Relaxed crystal structures

RbIn4 (I4/mmm), relaxed in r2SCAN:
{"group": "I4/mmm", "cell": {"a": 4.932, "c": 12.739}, "sites": [["Rb", "2a", 0, 0, 0], ["In", "4d", 0, 0.5, 0.25], ["In", "4e", 0, 0, 0.386]]}

KIr2P2 (I4/mmm), relaxed in r2SCAN:
{"group": "I4/mmm", "cell": {"a": 3.931, "c": 13.107}, "sites": [["K", "2a", 0, 0, 0], ["Ir", "4d", 0, 0.5, 0.25], ["P", "4e", 0, 0, 0.3472]]}
